Relaxed point defects in Sc8C3N (R-3m)

Each is one defect in a periodic cell, named by the atoms that it adds and removes. Nearby atoms may have rearranged, and its site needn't be the most stable one. Unless it was free, the lattice is the bulk crystal's, which may come from another functional.

One interstitial C atom (C19N6Sc48), relaxed in r2SCAN with the lattice free:
73
Lattice="-3.2994 -1.9049 10.8992 -13.2116 -7.6277 10.8936 3.3165 -9.5383 21.8013" pbc="T T T"
Sc -1.659 -0.975 1.491
Sc -8.267 -4.781 6.922
Sc -3.303 -1.906 6.909
C -4.955 -2.863 8.149
C -1.667 -2.853 8.176
Sc -6.605 -3.817 9.396
Sc -3.29 -3.836 9.362
Sc 0.004 -3.818 9.395
Sc -9.904 -5.722 12.35
Sc -6.591 -5.704 12.389
Sc -3.295 -5.723 12.358
Sc -0.001 -5.706 12.39
C -11.555 -6.674 13.597
C -8.256 -6.676 13.599
C -4.967 -6.688 13.575
C -3.296 -3.793 13.576
Sc -13.21 -7.626 14.837
Sc -9.911 -7.649 14.823
Sc -6.606 -7.635 14.841
Sc -8.238 -4.765 14.824
Sc -3.297 -7.552 14.902
Sc -4.88 -4.811 14.902
Sc -1.715 -4.811 14.903
C -3.295 -5.723 16.326
Sc -13.206 -9.618 17.744
Sc -4.875 -6.636 17.749
Sc -1.711 -6.636 17.749
Sc -9.897 -9.535 17.805
Sc -6.592 -9.521 17.823
Sc -8.232 -6.68 17.823
C -9.902 -7.626 19.047
C -11.536 -10.481 19.071
C -3.294 -7.653 19.076
N -6.618 -7.642 19.061
N 0.03 -7.643 19.061
Sc -14.839 -8.584 20.256
Sc -11.576 -8.582 20.257
Sc -8.253 -8.586 20.278
Sc -4.958 -8.568 20.261
Sc -1.632 -8.567 20.262
Sc 1.663 -8.59 20.282
Sc -14.844 -10.507 23.284
Sc -11.549 -10.489 23.268
Sc -8.226 -10.492 23.288
Sc -4.964 -10.49 23.289
Sc -1.638 -10.49 23.272
N -6.594 -11.468 24.489
N -13.184 -11.433 24.484
C -9.9 -11.449 24.498
C -3.289 -11.45 24.5
C -4.924 -8.594 24.475
C -1.635 -8.583 24.502
Sc -11.57 -12.395 25.722
Sc -8.236 -12.388 25.724
Sc -4.955 -12.388 25.725
Sc 0.018 -9.556 25.728
Sc -3.288 -9.541 25.742
Sc -11.564 -14.31 28.721
Sc -8.231 -14.319 28.722
Sc -6.592 -11.448 28.708
Sc -3.292 -11.429 28.725
C -9.897 -15.258 29.947
C -11.546 -12.398 29.946
C -8.247 -12.401 29.948
C -4.938 -12.402 29.95
N -6.592 -15.24 29.958
Sc -13.211 -13.37 31.156
Sc -9.898 -13.353 31.195
Sc -6.595 -13.352 31.178
Sc -13.197 -15.258 34.149
Sc -9.891 -15.261 34.168
C -11.547 -16.211 35.397
N -3.304 -13.342 35.391
